Relaxed structures from a DFT study of these cases:
- W in place of one Si atom in the top plane of the Si-terminated hexagonal MoSi2(10-11) surface
- W in place of one Si atom 0.6 Å below the Si-terminated hexagonal MoSi2(10-11) surface
- W in place of one Si atom 2.7 Å below the Si-terminated hexagonal MoSi2(10-11) surface
- W in place of one Si atom 4.5 Å below the Si-terminated hexagonal MoSi2(10-11) surface

They can include metastable forms, forms that only their symmetry keeps from distorting, and reference structures, such as a clean host or a free molecule. Many lattices were held, and may come from another functional. Learned potentials proposed many of the starting structures, and made any amorphous part.

A slab (18 Mo, 39 Si and 1 W atoms), relaxed in rev-vdW-DF2 with the first 18 atoms held:
58
Lattice="8.0505 0 0 -2.6412 8.8361 0 0 0 23.8" pbc="T T F"
Si 4.406 2.539 5.5
Si 6.859 3.272 5.518
Si 3.085 6.957 5.5
Si 5.538 7.69 5.518
Si 1.932 0.578 6.096
Si 0.611 4.996 6.096
Mo 4.406 0.114 6.648
Si 6.879 0.835 6.639
Mo 3.085 4.532 6.648
Si 5.559 5.253 6.639
Mo 0.622 2.592 7.217
Mo -0.699 7.01 7.217
Si 3.085 2.107 7.795
Mo 5.548 2.862 7.786
Si 1.764 6.525 7.795
Mo 4.228 7.28 7.786
Si 0.632 0.189 8.338
Si -0.689 4.607 8.338
Si 5.499 0.478 8.889
Si 1.748 4.177 8.874
Si 4.182 4.897 8.895
Si 0.427 8.593 8.869
Si 7.31 2.182 9.501
Si 5.99 6.603 9.503
Si 4.204 2.445 10.042
Si 2.886 6.862 10.047
Mo 1.732 1.726 10.075
Mo 0.406 6.134 10.069
Mo 5.986 4.204 10.624
Mo 4.659 8.623 10.609
Mo 4.18 0.031 11.17
Si 0.407 3.704 11.214
Mo 2.861 4.478 11.201
Si -0.92 8.13 11.207
Si 5.943 1.756 11.728
Si 4.654 6.198 11.751
Si 0.327 1.334 12.332
Si -0.971 5.785 12.315
Si 2.798 2.115 12.374
Si 1.536 6.514 12.384
Si 4.593 3.825 13.046
Si 3.306 8.269 13.029
Mo 7.048 3.318 13.394
Mo -2.294 7.741 13.375
Si 1.545 4.105 13.548
Si 0.162 8.482 13.501
Mo 4.58 1.367 14.011
Mo 3.392 5.815 14.133
Mo 1.41 1.704 14.541
Mo 0.139 6.06 14.524
Si 5.826 5.348 14.827
Si 7.044 0.968 14.998
Si 1.907 7.802 15.154
Si 3.215 3.369 15.279
W -0.052 3.582 15.668
Si -1.144 8.057 15.722
Si 5.643 2.839 15.847
Si 4.552 7.529 15.775

A slab (18 Mo, 39 Si and 1 W atoms), relaxed in rev-vdW-DF2 with the first 18 atoms held:
58
Lattice="8.0505 0 0 -2.6412 8.8361 0 0 0 23.8" pbc="T T F"
Si 4.406 2.539 5.5
Si 6.859 3.272 5.518
Si 3.085 6.957 5.5
Si 5.538 7.69 5.518
Si 1.932 0.578 6.096
Si 0.611 4.996 6.096
Mo 4.406 0.114 6.648
Si 6.879 0.835 6.639
Mo 3.085 4.532 6.648
Si 5.559 5.253 6.639
Mo 0.622 2.592 7.217
Mo -0.699 7.01 7.217
Si 3.085 2.107 7.795
Mo 5.548 2.862 7.786
Si 1.764 6.525 7.795
Mo 4.228 7.28 7.786
Si 0.632 0.189 8.338
Si -0.689 4.607 8.338
Si 5.499 0.482 8.894
Si 1.748 4.171 8.875
Si 4.18 4.898 8.896
Si 0.428 8.592 8.874
Si 7.311 2.187 9.504
Si 5.992 6.602 9.5
Si 4.211 2.444 10.043
Si 2.885 6.86 10.047
Mo 1.728 1.718 10.068
Mo 0.413 6.133 10.076
Mo 5.985 4.214 10.61
Mo 4.658 8.627 10.603
Mo 4.188 0.049 11.185
Si 0.4 3.711 11.233
Mo 2.865 4.459 11.194
Si -0.916 8.126 11.212
Si 5.966 1.796 11.741
Si 4.648 6.201 11.742
Si 0.338 1.337 12.337
Si -0.981 5.765 12.345
Si 2.803 2.097 12.362
Si 1.47 6.519 12.392
Si 4.59 3.812 13.045
Si 3.281 8.26 13.025
Mo -0.973 3.318 13.406
Mo -2.311 7.758 13.36
Si 0.163 8.481 13.532
Si 1.518 4.06 13.575
Mo 3.314 5.803 14.011
Mo 4.581 1.432 14.079
Mo 1.49 1.685 14.554
Mo 0.1 6.076 14.563
Si 7.109 0.968 14.805
Si 5.733 5.289 14.834
Si 1.941 7.788 15.178
W 3.334 3.361 15.387
Si 4.492 7.464 15.713
Si -1.202 8.054 15.736
Si 0.223 3.649 15.779
Si 5.849 3.008 15.85

A slab (18 Mo, 39 Si and 1 W atoms), relaxed in rev-vdW-DF2 with the first 18 atoms held:
58
Lattice="8.0505 0 0 -2.6412 8.8361 0 0 0 23.8" pbc="T T F"
Si 4.406 2.539 5.5
Si 6.859 3.272 5.518
Si 3.085 6.957 5.5
Si 5.538 7.69 5.518
Si 1.932 0.578 6.096
Si 0.611 4.996 6.096
Mo 4.406 0.114 6.648
Si 6.879 0.835 6.639
Mo 3.085 4.532 6.648
Si 5.559 5.253 6.639
Mo 0.622 2.592 7.217
Mo -0.699 7.01 7.217
Si 3.085 2.107 7.795
Mo 5.548 2.862 7.786
Si 1.764 6.525 7.795
Mo 4.228 7.28 7.786
Si 0.632 0.189 8.338
Si -0.689 4.607 8.338
Si 5.495 0.473 8.887
Si 1.747 4.172 8.872
Si 4.182 4.893 8.892
Si 0.421 8.599 8.855
Si 7.306 2.182 9.51
Si 5.988 6.6 9.508
Si 4.203 2.443 10.044
Mo 1.719 1.712 10.068
Mo 0.413 6.138 10.077
Si 2.881 6.85 10.054
Mo 5.984 4.209 10.625
Mo 4.644 8.613 10.65
Mo 4.146 0.054 11.155
Si 0.407 3.698 11.22
Mo 2.871 4.442 11.181
Si -0.907 8.126 11.221
Si 5.968 1.784 11.741
Si 4.639 6.22 11.767
Si -0.948 5.764 12.341
Si 0.358 1.332 12.374
Si 2.829 2.1 12.383
Si 1.499 6.511 12.384
Si 4.636 3.845 13.02
W 3.367 8.279 13.08
Mo -0.96 3.32 13.403
Mo -2.187 7.757 13.423
Si 1.504 4.054 13.524
Si 0.273 8.479 13.525
Mo 3.302 5.793 14.044
Mo 4.668 1.419 14.129
Mo 1.514 1.654 14.556
Mo 0.141 6.063 14.565
Si 5.807 5.343 14.848
Si 7.173 1.014 14.917
Si 3.264 3.393 15.189
Si 1.903 7.781 15.289
Si 4.442 7.519 15.709
Si 5.898 3.105 15.805
Si 0.208 3.626 15.767
Si -1.125 8.069 15.76

A slab (18 Mo, 39 Si and 1 W atoms), relaxed in rev-vdW-DF2 with the first 18 atoms held:
58
Lattice="8.0505 0 0 -2.6412 8.8361 0 0 0 23.8" pbc="T T F"
Si 4.406 2.539 5.5
Si 6.859 3.272 5.518
Si 3.085 6.957 5.5
Si 5.538 7.69 5.518
Si 1.932 0.578 6.096
Si 0.611 4.996 6.096
Mo 4.406 0.114 6.648
Si 6.879 0.835 6.639
Mo 3.085 4.532 6.648
Si 5.559 5.253 6.639
Mo 0.622 2.592 7.217
Mo -0.699 7.01 7.217
Si 3.085 2.107 7.795
Mo 5.548 2.862 7.786
Si 1.764 6.525 7.795
Mo 4.228 7.28 7.786
Si 0.632 0.189 8.338
Si -0.689 4.607 8.338
Si 5.509 0.472 8.895
Si 1.767 4.17 8.882
Si 4.177 4.914 8.886
Si 0.445 8.598 8.863
Si 7.313 2.164 9.48
Si 5.994 6.614 9.492
Mo 1.754 1.724 10.085
Si 4.236 2.426 10.055
Mo 0.427 6.135 10.086
Si 2.916 6.876 10.054
Mo 5.954 4.215 10.572
Mo 4.678 8.626 10.624
Mo 4.198 0.038 11.195
W 0.44 3.764 11.212
Mo 2.949 4.499 11.232
Si -0.891 8.117 11.234
Si 4.701 6.219 11.745
Si 6.004 1.767 11.752
Si 0.38 1.322 12.367
Si 2.832 2.095 12.42
Si -0.94 5.76 12.367
Si 1.541 6.498 12.424
Si 3.325 8.244 13.035
Si 4.634 3.822 13.057
Mo -0.951 3.32 13.399
Mo -2.27 7.732 13.4
Si 1.543 4.065 13.609
Si 0.204 8.472 13.559
Mo 4.674 1.372 14.08
Mo 3.363 5.798 14.091
Mo 1.491 1.625 14.576
Mo 0.168 6.077 14.586
Si 7.14 0.905 14.823
Si 5.821 5.362 14.825
Si 3.304 3.344 15.209
Si 1.975 7.776 15.189
Si 5.877 3.064 15.754
Si 0.196 3.602 15.788
Si 4.557 7.487 15.78
Si -1.132 8.023 15.78
